Relaxed surfaces of Fe5Pt3 (P4/mmm)

Miller indices refer to the conventional cell with roughly a = 2.8 Å, c = 14.2 Å. A slab's termination, or an adsorbate's site, needn't be the most stable one. Unless it was free, the lattice is the bulk crystal's, which may come from another functional.

A (104) slab (20 Fe and 12 Pt atoms, net moment 64.4 μB), relaxed in RPBE:
32
Lattice="2.7924 0 0 0 18.0964 0 0 0 21.0944" pbc="T T F"
Fe 1.396 0.779 6.945
Fe 1.396 5.316 7.119
Fe 0 16.647 7.084
Pt 0 3.071 7.272
Fe 1.396 14.472 7.26
Pt 0 7.61 7.385
Fe 1.396 9.87 7.522
Pt 0 12.221 7.523
Fe 1.396 16.754 9.087
Pt 0 0.911 9.165
Fe 0 14.688 9.335
Pt 0 5.536 9.368
Fe 1.396 3.21 9.534
Fe 1.396 7.964 9.604
Fe 1.396 12.63 9.665
Pt 0 10.34 9.767
Pt 0 17.235 11.327
Fe 1.396 14.945 11.429
Fe 1.396 1.514 11.491
Fe 1.396 6.268 11.561
Pt 0 3.943 11.727
Fe 0 12.887 11.759
Pt 0 8.568 11.929
Fe 1.396 10.821 12.008
Pt 0 15.354 13.571
Fe 1.396 17.705 13.572
Pt 0 1.869 13.71
Pt 0 6.408 13.822
Fe 1.396 13.103 13.834
Fe 1.396 4.163 13.976
Fe 0 10.928 14.01
Fe 1.396 8.7 14.149

A (104) slab with O added as an adsorbate (60 Fe, 1 O and 36 Pt atoms, net moment 193.7 μB), relaxed in RPBE with the first 48 atoms held:
97
Lattice="8.3772 0 0 0 18.0964 0 0 0 21.0944" pbc="T T F"
Fe 1.396 0.779 5.695
Fe 4.189 0.779 5.695
Fe 6.981 0.779 5.695
Fe 0 16.647 5.834
Fe 2.792 16.647 5.834
Fe 5.585 16.647 5.834
Fe 1.396 5.316 5.869
Fe 4.189 5.316 5.869
Fe 6.981 5.316 5.869
Pt 0 3.071 6.022
Pt 2.792 3.071 6.022
Pt 5.585 3.071 6.022
Fe 1.396 14.472 6.01
Fe 4.189 14.472 6.01
Fe 6.981 14.472 6.01
Pt 0 7.61 6.135
Pt 2.792 7.61 6.135
Pt 5.585 7.61 6.135
Fe 1.396 9.87 6.272
Fe 4.189 9.87 6.272
Fe 6.981 9.87 6.272
Pt 0 12.221 6.273
Pt 2.792 12.221 6.273
Pt 5.585 12.221 6.273
Fe 1.396 16.754 7.837
Fe 4.189 16.754 7.837
Fe 6.981 16.754 7.837
Pt 0 0.911 7.915
Pt 2.792 0.911 7.915
Pt 5.585 0.911 7.915
Pt 0 5.536 8.118
Pt 2.792 5.536 8.118
Pt 5.585 5.536 8.118
Fe 0 14.688 8.085
Fe 2.792 14.688 8.085
Fe 5.585 14.688 8.085
Fe 1.396 3.21 8.284
Fe 4.189 3.21 8.284
Fe 6.981 3.21 8.284
Fe 1.396 7.964 8.354
Fe 4.189 7.964 8.354
Fe 6.981 7.964 8.354
Fe 1.396 12.63 8.415
Fe 4.189 12.63 8.415
Fe 6.981 12.63 8.415
Pt 0 10.34 8.517
Pt 2.792 10.34 8.517
Pt 5.585 10.34 8.517
Pt 0 17.232 10.072
Pt 2.793 17.234 10.074
Pt 5.585 17.234 10.074
Fe 1.395 1.514 10.24
Fe 4.189 1.514 10.236
Fe 6.983 1.514 10.24
Fe 1.397 14.945 10.173
Fe 4.189 14.943 10.174
Fe 6.98 14.945 10.173
Fe 1.411 6.264 10.291
Fe 4.189 6.272 10.298
Fe 6.966 6.264 10.291
Pt 0 3.937 10.472
Pt 2.795 3.943 10.479
Pt 5.582 3.943 10.479
Fe 0 12.884 10.514
Fe 2.789 12.882 10.5
Fe 5.588 12.882 10.5
Pt 0 8.527 10.664
Pt 2.784 8.562 10.692
Pt 5.593 8.562 10.692
Fe 4.189 10.806 10.739
Fe 1.377 10.804 10.779
Fe 7 10.804 10.779
Pt 0 15.376 12.315
Pt 2.794 15.376 12.316
Pt 5.584 15.376 12.316
Fe 1.39 17.719 12.316
Fe 4.189 17.718 12.315
Fe 6.987 17.719 12.316
Pt 0 1.877 12.464
Pt 2.794 1.867 12.46
Pt 5.583 1.867 12.46
Pt 0 6.341 12.52
Pt 2.794 6.393 12.554
Pt 5.583 6.393 12.554
Fe 1.405 13.143 12.574
Fe 4.189 13.136 12.567
Fe 6.972 13.143 12.574
Fe 1.413 4.145 12.73
Fe 4.189 4.147 12.744
Fe 6.964 4.145 12.73
Fe 2.832 10.969 12.728
Fe 5.545 10.969 12.728
Fe 0 11.053 12.846
Fe 4.189 8.687 12.889
Fe 1.422 8.681 12.951
Fe 6.955 8.681 12.951
O 0 9.48 13.952

A (104) slab (60 Fe and 36 Pt atoms, net moment 193.6 μB), relaxed in RPBE with the first 48 atoms held:
96
Lattice="8.3772 0 0 0 18.0964 0 0 0 21.0944" pbc="T T F"
Fe 1.396 0.779 5.695
Fe 4.189 0.779 5.695
Fe 6.981 0.779 5.695
Fe 0 16.647 5.834
Fe 2.792 16.647 5.834
Fe 5.585 16.647 5.834
Fe 1.396 5.316 5.869
Fe 4.189 5.316 5.869
Fe 6.981 5.316 5.869
Pt 0 3.071 6.022
Pt 2.792 3.071 6.022
Pt 5.585 3.071 6.022
Fe 1.396 14.472 6.01
Fe 4.189 14.472 6.01
Fe 6.981 14.472 6.01
Pt 0 7.61 6.135
Pt 2.792 7.61 6.135
Pt 5.585 7.61 6.135
Fe 1.396 9.87 6.272
Fe 4.189 9.87 6.272
Fe 6.981 9.87 6.272
Pt 0 12.221 6.273
Pt 2.792 12.221 6.273
Pt 5.585 12.221 6.273
Fe 1.396 16.754 7.837
Fe 4.189 16.754 7.837
Fe 6.981 16.754 7.837
Pt 0 0.911 7.915
Pt 2.792 0.911 7.915
Pt 5.585 0.911 7.915
Pt 0 5.536 8.118
Pt 2.792 5.536 8.118
Pt 5.585 5.536 8.118
Fe 0 14.688 8.085
Fe 2.792 14.688 8.085
Fe 5.585 14.688 8.085
Fe 1.396 3.21 8.284
Fe 4.189 3.21 8.284
Fe 6.981 3.21 8.284
Fe 1.396 7.964 8.354
Fe 4.189 7.964 8.354
Fe 6.981 7.964 8.354
Fe 1.396 12.63 8.415
Fe 4.189 12.63 8.415
Fe 6.981 12.63 8.415
Pt 0 10.34 8.517
Pt 2.792 10.34 8.517
Pt 5.585 10.34 8.517
Pt 0 17.228 10.073
Pt 2.792 17.229 10.074
Pt 5.585 17.229 10.074
Fe 1.396 1.512 10.241
Fe 4.189 1.513 10.24
Fe 6.981 1.512 10.241
Fe 1.396 14.942 10.174
Fe 4.189 14.943 10.175
Fe 6.981 14.942 10.174
Fe 1.396 6.27 10.307
Fe 4.189 6.268 10.309
Fe 6.981 6.27 10.307
Pt 0 3.946 10.475
Pt 2.793 3.944 10.475
Pt 5.585 3.944 10.475
Fe 0 12.88 10.509
Fe 2.793 12.882 10.507
Fe 5.584 12.882 10.507
Pt 0 8.565 10.685
Pt 2.792 8.565 10.682
Pt 5.586 8.565 10.682
Fe 1.397 10.816 10.759
Fe 4.189 10.817 10.757
Fe 6.981 10.816 10.759
Pt 0 15.351 12.32
Pt 2.792 15.353 12.318
Pt 5.585 15.353 12.318
Fe 1.392 17.712 12.313
Fe 4.189 17.711 12.313
Fe 6.985 17.712 12.313
Pt 0 1.877 12.461
Pt 2.793 1.873 12.461
Pt 5.585 1.873 12.461
Pt 0 6.408 12.57
Pt 2.793 6.409 12.573
Pt 5.585 6.409 12.573
Fe 1.397 13.101 12.579
Fe 4.189 13.103 12.578
Fe 6.98 13.101 12.579
Fe 1.4 4.165 12.727
Fe 4.189 4.165 12.728
Fe 6.977 4.165 12.727
Fe 0 10.922 12.765
Fe 2.794 10.927 12.76
Fe 5.583 10.927 12.76
Fe 1.397 8.696 12.904
Fe 4.189 8.694 12.904
Fe 6.98 8.696 12.904
